Relaxed structures: Ni13In9 with Zn on 3 of 13 Ni sites

The cell and atoms relaxed within their starting symmetry. The learned potential PET-MAD chose the sites of any additives.

The crystal (In9Ni10Zn3), relaxed in r2SCAN:
{"group": "C2/m", "cell": {"a": 10.453, "b": 8.537, "c": 9.093, "beta": 124.56}, "sites": [["In", "2b", 0, 0.5, 0], ["In", "4i", 0.1638, 0, 0.6433], ["In", "4i", 0.1893, 0.5, 0.6657], ["In", "8j", 0.0686, 0.2321, 0.8239], ["Ni", "4h", 0, 0.2632, 0.5], ["Ni", "4i", 0.0718, 0.5, 0.329], ["Ni", "4i", 0.2449, 0.5, 0.9849], ["Ni", "8j", 0.1754, 0.2543, 0.167], ["Zn", "2a", 0, 0, 0], ["Zn", "4f", 0.25, 0.25, 0.5]]}
